Relaxed crystal structures

Y2O3 (Ia-3), relaxed in r2SCAN+rVV10:
{"group": "Ia-3", "cell": {"a": 10.584}, "sites": [["Y", "8a", 0, 0, 0], ["Y", "24d", 0.2824, 0, 0.25], ["O", "48e", 0.0983, 0.1409, 0.6298]]}
